Relaxed point defects in InAsZnTe (Pmn21)

Each is one defect in a periodic cell, named by the atoms that it adds and removes. Nearby atoms may have rearranged, and its site needn't be the most stable one. Unless it was free, the lattice is the bulk crystal's, which may come from another functional.

One Te vacancy (As12In12Te11Zn12, charge +2), relaxed in r2SCAN+rVV10:
47
Lattice="0 8.6027 -6.0856 0 8.6027 6.0856 12.8941 0 0" pbc="T T T"
As 2.146 9.69 -4.69
As 10.757 9.69 -4.682
As 6.451 9.777 -4.647
Zn 2.588 11.733 -3.598
Zn 10.315 11.737 -3.595
Zn 6.452 11.748 -3.254
In 2.201 7.638 -3.069
In 6.441 7.649 -3.144
In 10.684 7.636 -3.064
Te 0.005 3.288 -1.755
Te 4.297 3.264 -1.743
Te 8.607 3.261 -1.74
As 12.892 7.424 -1.661
Te 4.304 11.879 -1.696
Te 8.597 11.882 -1.695
As 4.333 7.425 -1.611
As 8.55 7.424 -1.611
Zn 12.892 5.442 -0.256
Zn 4.311 5.438 -0.246
Zn 8.568 5.438 -0.246
Zn 4.326 14.088 -0.231
Zn 8.564 14.093 -0.23
In 8.573 0.949 -0.073
In 0.001 1.004 -0.1
In 4.334 0.95 -0.077
In 4.333 9.517 -0.075
In 8.567 9.519 -0.077
Zn 12.89 14.508 0.075
In 0.002 9.205 0.187
Te 6.44 5.316 1.316
Te 2.137 5.376 1.302
Te 10.749 5.377 1.298
Te 2.18 13.922 1.312
Te 6.445 13.925 1.322
Te 10.71 13.923 1.316
As 2.189 9.769 1.424
As 6.45 9.776 1.427
As 10.708 9.771 1.421
Zn 2.151 11.738 2.827
Zn 6.453 11.745 2.823
Zn 10.753 11.738 2.828
In 6.448 7.651 2.934
In 2.215 7.669 3.023
In 10.681 7.669 3.017
As -0.001 7.498 4.415
As 4.347 7.447 4.476
As 8.551 7.45 4.475

One Te vacancy (As12In12Te11Zn12, charge -2), relaxed in r2SCAN+rVV10:
47
Lattice="0 8.6027 -6.0856 0 8.6027 6.0856 12.8941 0 0" pbc="T T T"
As 2.119 9.702 -4.589
As 6.449 9.729 -4.63
As 10.839 9.997 -4.424
Zn 6.409 11.737 -3.274
In 2.082 7.45 -3.195
In 10.834 7.683 -3.106
In 6.409 7.629 -3.021
Zn 11.053 12.087 -2.852
Zn 1.782 11.257 -2.687
Te 8.662 3.271 -1.756
Te 0.022 3.254 -1.734
Te 4.311 3.276 -1.711
Te 4.271 11.816 -1.696
Te 8.555 11.949 -1.737
As 4.217 7.387 -1.578
As 8.63 7.501 -1.628
As 0.038 7.468 -1.545
Zn 12.179 13.55 -1.179
In 0.368 10.018 -0.661
Zn 8.592 5.493 -0.277
Zn 0.027 5.457 -0.18
Zn 4.228 14.033 -0.194
Zn 8.617 14.16 -0.248
Zn 4.189 5.427 -0.109
In 8.698 9.63 -0.054
In 4.271 0.942 -0.024
In 12.852 0.916 -0.013
In 4.312 9.512 0.003
In 8.713 1.034 0.08
As 11.029 9.899 1.13
Te 1.982 13.818 1.141
Te 10.796 13.984 1.241
Te 6.445 5.364 1.343
Te 10.704 5.393 1.309
Te 6.441 13.965 1.307
As 2.117 9.714 1.407
As 6.513 9.73 1.435
Te 2.051 5.098 1.527
Zn 10.812 11.749 2.692
In 10.884 7.843 2.807
Zn 2.185 11.731 2.752
Zn 6.474 11.735 2.804
In 2.078 7.589 2.95
In 6.491 7.684 3.089
As 4.263 7.435 4.481
As 12.847 7.37 4.496
As 8.745 7.591 4.464

One Te vacancy (As12In12Te11Zn12, charge +1, atomic moments summing to 0.5 μB), relaxed in r2SCAN+rVV10:
47
Lattice="0 8.6027 -6.0856 0 8.6027 6.0856 12.8941 0 0" pbc="T T T"
As 2.139 9.671 -4.667
As 10.761 9.669 -4.662
As 6.45 9.751 -4.638
Zn 2.556 11.704 -3.54
Zn 10.342 11.705 -3.538
Zn 6.439 11.738 -3.259
In 6.442 7.636 -3.101
In 2.136 7.597 -3.049
In 10.747 7.595 -3.046
Te 0.004 3.293 -1.767
Te 4.299 3.258 -1.723
Te 8.604 3.254 -1.721
Te 4.312 11.862 -1.673
Te 8.576 11.859 -1.682
As 4.306 7.44 -1.602
As 8.577 7.438 -1.602
As 12.89 7.478 -1.565
In 0.009 9.818 -0.282
Zn 8.578 5.447 -0.24
Zn 4.304 5.452 -0.238
Zn 12.891 5.456 -0.246
Zn 4.321 14.092 -0.235
Zn 8.574 14.087 -0.24
In 4.321 0.933 -0.062
In 8.582 0.93 -0.058
In 0.001 1.013 -0.099
In 4.295 9.513 -0.012
In 8.612 9.514 -0.017
Zn 12.892 14.454 0.069
Te 2.131 5.339 1.322
Te 6.443 5.317 1.323
Te 10.754 5.339 1.321
Te 2.183 13.889 1.32
Te 6.449 13.924 1.323
Te 10.709 13.89 1.324
As 2.1 9.745 1.377
As 10.805 9.748 1.372
As 6.454 9.759 1.437
Zn 2.175 11.667 2.813
Zn 6.454 11.732 2.831
Zn 10.73 11.668 2.814
In 6.449 7.646 2.969
In 2.166 7.679 2.975
In 10.728 7.681 2.97
As -0.001 7.485 4.438
As 4.308 7.448 4.459
As 8.591 7.447 4.46

One Te vacancy (As12In12Te11Zn12, charge -1, atomic moments summing to 0.6 μB), relaxed in r2SCAN+rVV10:
47
Lattice="0 8.6027 -6.0856 0 8.6027 6.0856 12.8941 0 0" pbc="T T T"
As 2.135 9.636 -4.67
As 6.478 9.742 -4.63
As 10.862 9.969 -4.399
Zn 2.565 11.68 -3.546
Zn 6.546 11.744 -3.267
In 2.072 7.483 -3.126
In 10.82 7.642 -3.137
In 6.479 7.63 -3.048
Zn 11.352 11.854 -2.543
Te 12.884 3.247 -1.743
Te 4.266 3.271 -1.733
Te 8.594 3.278 -1.71
Te 4.37 11.871 -1.693
Te 8.692 11.892 -1.708
As 4.27 7.429 -1.641
As 8.658 7.441 -1.593
As 12.883 7.482 -1.537
Zn 12.442 13.564 -0.874
In 12.743 9.995 -0.506
Zn 12.806 5.439 -0.227
Zn 4.312 5.471 -0.221
Zn 8.673 5.462 -0.177
Zn 4.171 14.115 -0.214
Zn 8.551 14.09 -0.22
In 4.325 0.922 -0.062
In 12.813 0.92 -0.04
In 4.197 9.509 -0.024
In 8.572 9.575 -0.039
In 8.734 1.03 0.089
Te 1.925 13.86 1.13
Te 2.119 5.339 1.323
Te 6.474 5.364 1.348
As 1.954 9.804 1.289
As 10.776 9.788 1.347
Te 10.73 13.917 1.272
Te 6.374 13.953 1.306
As 6.393 9.739 1.425
Te 10.785 5.22 1.465
Zn 2.137 11.752 2.725
Zn 6.431 11.735 2.807
Zn 10.722 11.727 2.789
In 2.035 7.742 2.944
In 10.788 7.686 2.906
In 6.491 7.689 3.064
As 4.246 7.465 4.413
As 12.846 7.361 4.5
As 8.675 7.534 4.537

One Te vacancy (As12In12Te11Zn12, charge -3, atomic moments summing to 0.5 μB), loosely relaxed in r2SCAN+rVV10:
47
Lattice="0 8.6027 -6.0856 0 8.6027 6.0856 12.8941 0 0" pbc="T T T"
As 6.453 9.741 -4.635
As 2.107 9.798 -4.527
As 10.847 9.922 -4.444
Zn 6.436 11.74 -3.26
In 2.079 7.503 -3.184
In 10.851 7.596 -3.136
In 6.441 7.65 -3.01
Zn 1.761 11.535 -2.68
Zn 11.112 11.874 -2.745
Te 0.017 3.264 -1.731
Te 4.289 3.272 -1.721
Te 8.645 3.281 -1.736
Te 4.301 11.854 -1.703
Te 8.578 11.91 -1.717
As 4.234 7.433 -1.594
As 8.657 7.481 -1.612
As 0.034 7.468 -1.543
Zn 12.486 13.406 -1.296
In 0.156 10.131 -0.849
Zn 0.019 5.46 -0.181
Zn 4.205 5.46 -0.16
Zn 8.638 5.494 -0.22
Zn 4.234 14.075 -0.219
Zn 8.624 14.113 -0.217
In 12.89 0.905 -0.027
In 4.234 0.956 0.013
In 4.255 9.55 0.007
In 8.694 9.599 -0.007
In 8.714 1.015 0.072
As 11 9.818 1.21
Te 2.004 13.859 1.151
Te 10.845 13.924 1.189
Te 6.445 5.362 1.337
As 1.998 9.757 1.303
Te 6.436 13.976 1.322
Te 10.74 5.304 1.381
As 6.474 9.733 1.438
Te 2.098 5.174 1.483
Zn 2.164 11.72 2.72
Zn 10.784 11.724 2.7
Zn 6.46 11.738 2.815
In 2.037 7.674 2.915
In 10.85 7.774 2.884
In 6.468 7.683 3.09
As 12.869 7.323 4.518
As 4.229 7.484 4.464
As 8.696 7.544 4.496

One As vacancy (As11In12Te12Zn12, charge +3), relaxed in r2SCAN+rVV10:
47
Lattice="0 8.6027 -6.0856 0 8.6027 6.0856 12.8941 0 0" pbc="T T T"
As 6.447 9.734 -4.655
As 2.254 9.74 -4.63
As 10.638 9.738 -4.627
Zn 6.446 11.737 -3.329
Zn 2.221 11.73 -3.235
Zn 10.669 11.725 -3.227
In 6.444 7.634 -3.104
In 10.728 7.647 -3.055
In 2.161 7.652 -3.055
Te 0.002 3.282 -1.798
Te 4.341 3.301 -1.751
Te 0 11.82 -1.787
Te 8.564 3.303 -1.748
Te 4.343 11.876 -1.745
Te 8.545 11.875 -1.741
As 4.309 7.449 -1.606
As 8.58 7.446 -1.607
As 12.892 7.427 -1.636
Zn 12.887 5.468 -0.265
Zn 8.558 14.01 -0.251
Zn 4.324 5.466 -0.244
Zn 8.569 5.467 -0.239
Zn 4.336 14.005 -0.246
In 4.356 1.016 -0.11
In 8.538 1.015 -0.111
In 0.003 9.492 -0.089
In 4.345 9.574 -0.101
In 8.545 9.569 -0.101
Zn 0.001 13.489 0.154
In 12.892 1.451 0.308
Te 2.133 5.283 1.292
Te 6.444 5.333 1.312
Te 10.754 5.278 1.297
Te 6.448 13.946 1.303
Te 2.211 13.96 1.329
Te 10.682 13.957 1.327
As 6.445 9.743 1.441
As 2.145 9.833 1.375
As 10.749 9.828 1.372
In 2.619 7.663 2.644
In 10.271 7.663 2.643
Zn 6.456 11.749 2.76
Zn 2.225 11.759 2.835
Zn 10.679 11.753 2.832
In 6.441 7.629 2.977
As 4.32 7.437 4.537
As 8.566 7.439 4.531

One As vacancy (As11In12Te12Zn12, charge -3), loosely relaxed in r2SCAN+rVV10:
47
Lattice="0 8.6027 -6.0856 0 8.6027 6.0856 12.8941 0 0" pbc="T T T"
As 2.019 9.743 -4.781
As 10.879 9.737 -4.782
As 6.455 9.784 -4.645
Zn 2.123 11.714 -3.378
Zn 10.788 11.716 -3.384
In 10.785 7.649 -3.19
In 2.107 7.656 -3.189
Zn 6.463 11.734 -3.199
In 6.444 7.674 -3.068
Te 4.238 3.263 -1.766
Te 8.643 3.263 -1.757
Te 12.883 3.44 -1.763
Te 0.008 11.819 -1.745
Te 4.257 11.847 -1.706
Te 8.659 11.841 -1.696
As 0 7.489 -1.609
As 4.249 7.463 -1.628
As 8.641 7.46 -1.633
Zn 12.884 14.438 -1.061
Zn 0.007 5.533 -0.165
Zn 4.239 5.452 -0.247
Zn 8.645 5.456 -0.242
Zn 4.301 14.112 -0.214
Zn 8.58 14.108 -0.214
In 4.271 0.922 -0.027
In 8.631 0.918 -0.028
In 4.183 9.519 0.04
In 8.72 9.509 0.041
In 12.89 9.55 0.038
Te 2.017 13.992 1.133
Te 10.859 13.98 1.141
Te 6.442 5.325 1.301
Te 2.157 5.426 1.386
Te 10.741 5.419 1.371
As 6.452 9.744 1.393
Te 6.438 13.913 1.368
As 2.085 9.575 1.64
As 10.81 9.563 1.657
Zn 2.057 11.775 2.674
Zn 10.811 11.771 2.677
Zn 6.442 11.693 2.857
In 6.443 7.661 2.99
In 1.741 7.544 3.645
In 11.148 7.523 3.649
As 4.308 7.461 4.453
As 8.581 7.461 4.454
In 0.007 9.354 5.479

One As vacancy (As11In12Te12Zn12, charge -1), relaxed in r2SCAN+rVV10:
47
Lattice="0 8.6027 -6.0856 0 8.6027 6.0856 12.8941 0 0" pbc="T T T"
As 1.903 9.575 -4.925
As 6.356 9.767 -4.652
As 10.708 9.841 -4.669
Zn 2.042 11.557 -3.477
Zn 10.769 11.852 -3.311
In 2.103 7.605 -3.179
Zn 6.381 11.72 -3.213
In 6.434 7.645 -3.097
In 10.761 7.704 -3.15
Te 4.304 3.229 -1.742
Te 8.711 3.361 -1.741
Te 12.872 3.378 -1.744
Te 4.169 11.736 -1.734
Te 0.029 11.834 -1.748
Te 8.597 11.906 -1.737
As 8.617 7.447 -1.623
As 4.251 7.452 -1.633
As 12.884 7.472 -1.616
Zn 0.444 14.265 -0.672
In 12.542 0.779 -0.47
Zn 4.305 5.445 -0.268
Zn 4.395 14 -0.264
Zn 12.878 5.527 -0.16
Zn 8.685 14.144 -0.249
In 4.223 0.857 -0.089
Zn 8.694 5.518 -0.132
In 8.6 9.563 -0.065
In 8.529 1.013 -0.024
In 0.044 9.535 0.019
In 4.165 9.454 0.09
Te 11.017 14.141 1.043
Te 2.175 5.267 1.302
Te 6.455 5.314 1.317
Te 2.236 13.837 1.293
Te 6.53 13.907 1.317
As 6.434 9.766 1.417
As 10.744 9.85 1.434
Te 10.826 5.612 1.537
As 2.048 9.424 1.722
Zn 10.844 11.951 2.638
Zn 2.116 11.599 2.8
Zn 6.508 11.729 2.863
In 6.444 7.652 2.959
In 10.962 8.089 3.416
In 1.793 7.162 3.489
As 4.307 7.368 4.438
As 8.586 7.537 4.472

One As vacancy (As11In12Te12Zn12, charge -2, atomic moments summing to 0.6 μB), relaxed in r2SCAN+rVV10:
47
Lattice="0 8.6027 -6.0856 0 8.6027 6.0856 12.8941 0 0" pbc="T T T"
As 1.998 9.67 -4.81
As 6.422 9.777 -4.667
As 10.81 9.808 -4.724
Zn 2.116 11.646 -3.409
Zn 10.763 11.801 -3.345
In 2.113 7.643 -3.151
In 10.767 7.705 -3.166
Zn 6.401 11.721 -3.213
In 6.437 7.672 -3.089
Te 8.673 3.327 -1.776
Te 12.858 3.367 -1.752
Te 0.025 11.848 -1.758
Te 4.28 3.233 -1.744
Te 4.212 11.778 -1.683
Te 8.609 11.904 -1.731
As 4.258 7.451 -1.615
As 8.618 7.46 -1.633
As 12.88 7.476 -1.609
Zn 0.379 14.29 -0.701
Zn 4.268 5.438 -0.252
Zn 8.655 14.161 -0.255
Zn 8.634 5.483 -0.202
Zn 12.864 5.497 -0.194
Zn 4.369 14.062 -0.245
In 4.251 0.871 -0.049
In 8.608 0.978 -0.043
In 8.613 9.564 -0.047
In 12.884 9.554 0.012
In 4.15 9.453 0.107
Te 10.982 14.116 1.055
Te 2.14 5.335 1.325
Te 6.43 5.321 1.321
Te 2.197 13.882 1.288
Te 6.51 13.931 1.329
Te 10.75 5.498 1.411
As 6.423 9.75 1.419
As 10.726 9.774 1.484
As 2.011 9.459 1.709
Zn 10.837 11.903 2.631
Zn 2.085 11.634 2.791
Zn 6.471 11.725 2.842
In 6.435 7.657 3.008
In 11.107 7.852 3.389
In 1.67 7.278 3.56
As 4.252 7.411 4.431
As 8.626 7.523 4.429
In 12.752 9.3 5.588

One As vacancy (As11In12Te12Zn12, charge -4, atomic moments summing to 0.5 μB), relaxed in r2SCAN+rVV10:
47
Lattice="0 8.6027 -6.0856 0 8.6027 6.0856 12.8941 0 0" pbc="T T T"
As 2.047 9.757 -4.71
As 6.452 9.766 -4.671
As 10.861 9.76 -4.719
Zn 2.122 11.744 -3.34
Zn 6.461 11.746 -3.26
Zn 10.783 11.745 -3.342
In 2.124 7.651 -3.155
In 10.77 7.657 -3.16
In 6.444 7.675 -3.074
Te 4.265 3.243 -1.768
Te 8.616 3.246 -1.763
Te 12.888 3.311 -1.723
Te 0.006 11.927 -1.719
Te 4.288 11.881 -1.723
Te 8.625 11.881 -1.713
As 4.273 7.457 -1.611
As 8.621 7.464 -1.616
As 12.893 7.479 -1.602
Zn 12.871 14.575 -0.852
Zn 4.257 5.433 -0.251
Zn 8.63 5.442 -0.252
Zn 12.892 5.469 -0.226
Zn 4.274 14.148 -0.238
Zn 8.608 14.156 -0.238
In 4.246 0.894 -0.032
In 8.658 0.899 -0.029
In 4.202 9.55 0.016
In 8.701 9.546 0.019
In 0 9.601 -0.02
Te 2.056 13.962 1.213
Te 10.823 13.957 1.22
Te 2.157 5.39 1.33
Te 6.445 5.352 1.303
Te 10.731 5.391 1.326
Te 6.441 13.938 1.328
As 6.45 9.709 1.399
As 2.096 9.59 1.571
As 10.802 9.589 1.579
Zn 2.062 11.736 2.708
Zn 10.814 11.734 2.716
Zn 6.441 11.688 2.804
In 6.442 7.664 3.086
In 1.573 7.541 3.518
In 11.309 7.534 3.518
As 4.192 7.471 4.394
As 8.693 7.483 4.396
In 0.014 9.159 5.633

One Zn vacancy (As12In12Te12Zn11, charge -2), relaxed in r2SCAN+rVV10:
47
Lattice="0 8.6027 -6.0856 0 8.6027 6.0856 12.8941 0 0" pbc="T T T"
As 2.114 9.737 -4.659
As 10.777 9.741 -4.659
As 6.446 9.751 -4.66
Zn 2.055 11.712 -3.254
Zn 6.449 11.735 -3.26
Zn 10.842 11.716 -3.252
In 2.139 7.566 -3.157
In 10.749 7.57 -3.157
In 6.445 7.641 -3.09
Te 0.003 3.26 -1.744
Te 4.294 3.266 -1.734
Te 8.607 3.267 -1.742
Te 4.28 11.869 -1.739
Te 8.616 11.872 -1.736
Te 0.002 12.01 -1.663
As 4.281 7.46 -1.618
As 8.608 7.461 -1.617
As 12.891 7.459 -1.621
Zn 4.282 5.467 -0.242
Zn 8.608 5.466 -0.244
Zn 12.89 5.462 -0.249
In 0.002 9.636 -0.151
Zn 4.22 14.074 -0.189
Zn 8.66 14.072 -0.18
In -0.001 0.851 -0.148
In 4.271 0.934 -0.045
In 8.622 0.94 -0.046
In 4.27 9.558 -0.041
In 8.626 9.56 -0.042
Te 2.029 13.948 1.226
Te 10.859 13.955 1.223
Te 2.147 5.335 1.315
Te 6.446 5.341 1.314
Te 10.741 5.339 1.317
Te 6.439 13.94 1.295
As 6.448 9.747 1.426
As 2.119 9.772 1.434
As 10.778 9.771 1.432
Zn 2.156 11.83 2.748
Zn 10.749 11.832 2.741
Zn 6.448 11.743 2.807
In 2.021 7.676 3.025
In 6.443 7.655 3.021
In 10.855 7.68 3.028
As 4.26 7.443 4.457
As 8.623 7.444 4.463
As 12.886 7.206 4.599

One Zn vacancy (As12In12Te12Zn11, charge -1, atomic moments summing to 0.5 μB), relaxed in r2SCAN+rVV10:
47
Lattice="0 8.6027 -6.0856 0 8.6027 6.0856 12.8941 0 0" pbc="T T T"
As 6.448 9.762 -4.665
As 2.153 9.742 -4.633
As 10.738 9.746 -4.636
In 2.151 7.559 -3.151
In 10.742 7.568 -3.151
Zn 2.053 11.696 -3.208
Zn 6.448 11.73 -3.249
Zn 10.845 11.704 -3.214
In 6.446 7.654 -3.091
Te 0.004 3.265 -1.769
Te 4.279 3.271 -1.756
Te 8.621 3.276 -1.758
Te 4.281 11.872 -1.718
Te 8.613 11.875 -1.724
As 12.892 7.439 -1.635
As 4.286 7.459 -1.612
As 8.604 7.461 -1.614
Te 12.891 12.011 -1.625
Zn 4.28 5.46 -0.249
Zn 8.595 5.465 -0.247
Zn 12.888 5.458 -0.248
In 0.002 9.6 -0.157
Zn 4.244 14.053 -0.156
Zn 8.648 14.056 -0.163
In 4.283 0.958 -0.056
In 8.611 0.959 -0.061
In -0.001 0.951 -0.043
In 4.282 9.551 -0.038
In 8.614 9.556 -0.041
Te 2.003 13.97 1.179
Te 10.884 13.978 1.176
Te 2.142 5.288 1.317
Te 6.439 5.321 1.31
Te 10.736 5.298 1.313
Te 6.448 13.938 1.319
As 2.108 9.748 1.441
As 6.447 9.756 1.433
As 10.785 9.756 1.437
Zn 2.141 11.826 2.708
Zn 10.763 11.831 2.71
Zn 6.448 11.745 2.819
In 2.176 7.605 2.99
In 6.44 7.647 2.985
In 10.715 7.616 2.988
As 4.312 7.428 4.497
As 8.571 7.431 4.49
As 12.887 7.429 4.485

One In vacancy (As12In11Te12Zn12, charge -3), relaxed in r2SCAN+rVV10:
47
Lattice="0 8.6027 -6.0856 0 8.6027 6.0856 12.8941 0 0" pbc="T T T"
As 1.816 9.719 -4.862
As 11.09 9.721 -4.873
As 6.451 9.743 -4.695
Zn 2.13 11.586 -3.373
Zn 10.772 11.584 -3.374
Zn 6.456 11.718 -3.293
In 2.113 7.77 -3.176
In 10.781 7.775 -3.183
In 6.446 7.673 -3.084
Te 4.284 11.863 -1.755
Te 8.62 11.864 -1.751
Te 4.277 3.254 -1.737
Te 8.616 3.256 -1.734
Te 0.004 11.905 -1.731
Te 12.892 3.113 -1.636
As 4.263 7.462 -1.636
As 8.632 7.464 -1.639
As 12.892 7.452 -1.615
Zn 0.003 5.379 -0.356
Zn 12.893 14.206 -0.357
Zn 4.262 5.463 -0.251
Zn 8.632 5.466 -0.25
Zn 4.263 14.08 -0.242
Zn 8.63 14.085 -0.241
In 0.002 9.57 -0.066
In 8.624 9.55 -0.044
In 4.276 9.55 -0.044
In 8.751 0.95 0.064
In 4.151 0.952 0.065
Te 2.129 5.324 1.313
Te 10.767 5.322 1.314
Te 6.446 5.359 1.305
Te 2.127 13.944 1.314
Te 6.447 13.938 1.309
Te 10.768 13.943 1.315
As 6.449 9.746 1.431
As 2.143 9.735 1.456
As 10.755 9.737 1.455
Zn 6.448 11.736 2.832
Zn 2.034 11.759 2.828
Zn 10.852 11.757 2.831
In 6.445 7.659 3.046
In 2.002 7.614 3.064
In 10.891 7.614 3.061
As 4.262 7.482 4.481
As 8.631 7.485 4.476
As 12.89 7.782 4.708

One In vacancy (As12In11Te12Zn12, charge -2, atomic moments summing to 0.6 μB), loosely relaxed in r2SCAN+rVV10:
47
Lattice="0 8.6027 -6.0856 0 8.6027 6.0856 12.8941 0 0" pbc="T T T"
As 11.051 9.719 -4.888
As 1.954 9.698 -4.837
As 6.447 9.745 -4.678
Zn 10.732 11.587 -3.395
Zn 2.046 11.679 -3.407
Zn 6.432 11.73 -3.293
In 2.078 7.674 -3.181
In 10.752 7.773 -3.197
In 6.439 7.656 -3.094
Te 4.233 11.838 -1.8
Te 8.6 11.86 -1.757
Te 4.297 3.266 -1.74
Te 8.618 3.275 -1.713
As 4.25 7.468 -1.651
Te 12.862 11.899 -1.747
Te 0.014 3.11 -1.58
As 8.622 7.462 -1.637
As 12.862 7.466 -1.625
Zn 12.862 5.404 -0.358
Zn 4.264 5.47 -0.253
Zn 4.266 14.05 -0.254
Zn 0.003 14.169 -0.322
Zn 8.646 5.485 -0.223
Zn 8.642 14.067 -0.244
In 0.01 9.571 -0.062
In 4.233 0.938 -0.029
In 8.717 0.964 0.047
In 4.276 9.551 -0.049
In 8.627 9.55 -0.047
Te 2.11 5.369 1.292
Te 6.446 5.359 1.297
Te 2.135 13.891 1.312
Te 6.449 13.927 1.292
Te 10.769 13.925 1.334
Te 10.78 5.364 1.356
As 6.455 9.752 1.425
As 2.147 9.747 1.457
As 10.766 9.765 1.463
Zn 6.466 11.742 2.824
Zn 2.037 11.735 2.875
Zn 10.856 11.753 2.88
In 6.471 7.656 3.021
In 2.044 7.641 3.067
In 10.875 7.682 3.096
As 4.296 7.446 4.46
As 8.632 7.484 4.495
As 0.043 7.745 4.738

One interstitial Te atom (As12In12Te13Zn12, charge -2), loosely relaxed in r2SCAN+rVV10:
49
Lattice="0 8.6027 -6.0856 0 8.6027 6.0856 12.8941 0 0" pbc="T T T"
As 2.067 9.747 -4.815
As 6.022 9.759 -4.821
As 10.643 9.725 -4.615
Zn 6.119 11.729 -3.399
Zn 10.992 11.769 -3.389
Zn 2.126 11.662 -3.329
In 2.256 7.699 -3.227
In 10.704 7.591 -3.028
In 6.602 7.926 -2.955
Te 9.255 13.325 -2.311
Te 8.006 10.432 -2.194
Te 0.063 3.102 -1.891
Te 4.305 3.281 -1.87
Te 8.616 3.19 -1.848
As 0.117 7.478 -1.773
As 4.352 7.402 -1.694
Te 0.073 11.766 -1.672
Te 4.184 11.851 -1.682
As 8.661 7.07 -1.482
Zn 0.262 5.39 -0.63
In 4.089 0.878 -0.378
Zn 4.412 5.439 -0.276
Zn 4.304 14.027 -0.163
Zn 12.883 14.001 -0.233
In 12.727 0.857 -0.097
Zn 8.8 5.134 -0.138
In 4.364 9.452 -0.1
Zn 8.595 14.333 -0.058
In 12.871 9.409 -0.034
In 8.352 1.217 0.143
In 8.621 9.155 0.147
Te 11.16 5.2 0.941
Te 2.209 5.226 1.188
Te 6.51 5.315 1.292
Te 2.132 13.898 1.319
As 2.188 9.627 1.354
Te 10.782 13.872 1.374
Te 6.441 13.996 1.36
As 10.781 9.442 1.543
As 6.425 9.621 1.498
Zn 2.193 11.63 2.678
Zn 10.767 11.562 2.714
Zn 6.476 11.718 2.694
In 2.062 7.513 2.877
In 10.607 7.195 3.119
In 6.466 7.593 3.15
As 4.182 7.265 4.372
As 12.875 7.345 4.447
As 8.535 7.794 4.721

One interstitial Te atom (As12In12Te13Zn12, charge -1, atomic moments summing to 0.6 μB), loosely relaxed in r2SCAN+rVV10:
49
Lattice="0 8.6027 -6.0856 0 8.6027 6.0856 12.8941 0 0" pbc="T T T"
As 2.106 9.732 -4.797
As 6.15 9.673 -4.838
As 10.714 9.744 -4.628
Zn 6.121 11.641 -3.429
Zn 11.027 11.818 -3.414
Zn 2.146 11.662 -3.333
In 2.234 7.676 -3.218
In 6.538 7.735 -3.06
In 10.721 7.629 -3.024
Te 8.145 10.48 -2.22
Te 9.151 13.203 -2.242
Te 0.042 3.132 -1.836
Te 8.613 3.206 -1.829
Te 4.299 3.254 -1.812
As 4.331 7.4 -1.679
As 0.106 7.479 -1.74
Te 0.086 11.792 -1.69
Te 4.21 11.827 -1.699
As 8.622 7.162 -1.518
Zn 0.211 5.414 -0.553
In 4.137 0.838 -0.329
Zn 4.368 5.435 -0.273
Zn 8.693 5.205 -0.177
Zn -0.001 14.007 -0.232
Zn 4.284 14.014 -0.199
In 12.788 0.844 -0.104
In 4.33 9.457 -0.091
In 12.89 9.449 -0.047
Zn 8.625 14.308 -0.005
In 8.476 1.142 0.075
In 8.591 9.217 0.159
Te 11.04 5.299 0.986
Te 2.182 5.229 1.204
Te 6.465 5.274 1.294
Te 2.141 13.884 1.32
Te 6.431 13.92 1.335
As 2.173 9.658 1.386
Te 10.805 13.911 1.394
As 6.4 9.628 1.498
As 10.78 9.556 1.5
Zn 2.181 11.649 2.737
Zn 10.772 11.626 2.748
Zn 6.452 11.681 2.761
In 2.065 7.519 2.877
In 10.644 7.351 3.037
In 6.446 7.557 3.093
As 4.189 7.266 4.363
As 12.869 7.34 4.432
As 8.552 7.687 4.644

One interstitial As atom (As13In12Te12Zn12, charge +1), relaxed in r2SCAN+rVV10:
49
Lattice="0 8.6027 -6.0856 0 8.6027 6.0856 12.8941 0 0" pbc="T T T"
As 2.17 9.611 -4.777
As 10.696 9.639 -4.723
As 6.445 9.685 -4.639
Zn 2.151 11.625 -3.485
Zn 10.551 11.691 -3.472
Zn 6.395 11.721 -3.331
In 6.423 7.572 -3.126
In 10.683 7.671 -3.015
In 2.178 7.765 -2.954
Te 12.786 11.698 -2.049
Te 4.23 11.847 -1.83
Te 8.545 11.837 -1.794
Te 4.379 3.164 -1.651
Te 8.548 3.204 -1.703
Te 12.87 3.156 -1.703
As 8.532 7.42 -1.594
As 4.339 7.464 -1.555
As 12.867 7.476 -1.584
As 0.966 14.022 -1.387
Zn 0.009 5.419 -0.295
Zn 4.292 5.42 -0.28
Zn 8.549 5.418 -0.27
Zn 4.192 14 -0.279
Zn 8.578 14 -0.293
In 4.366 0.814 -0.087
In 12.864 0.783 -0.072
In 8.535 0.861 -0.092
In 8.527 9.548 -0.094
In 4.396 9.607 -0.102
In 12.865 9.575 -0.011
Zn 0.101 13.936 0.766
Te 2.15 5.294 1.213
Te 10.714 5.288 1.202
Te 6.424 5.293 1.272
As 2.205 9.896 1.297
Te 6.428 13.887 1.252
As 10.674 9.781 1.381
As 6.452 9.737 1.468
Te 10.588 13.894 1.487
Te 2.473 13.896 1.784
In 2.224 7.737 2.722
In 10.551 7.601 2.806
Zn 6.443 11.734 2.8
In 6.387 7.574 2.947
Zn 10.694 11.647 2.903
Zn 2.205 11.576 3.015
As 12.85 7.558 4.074
As 4.222 7.375 4.4
As 8.54 7.38 4.431
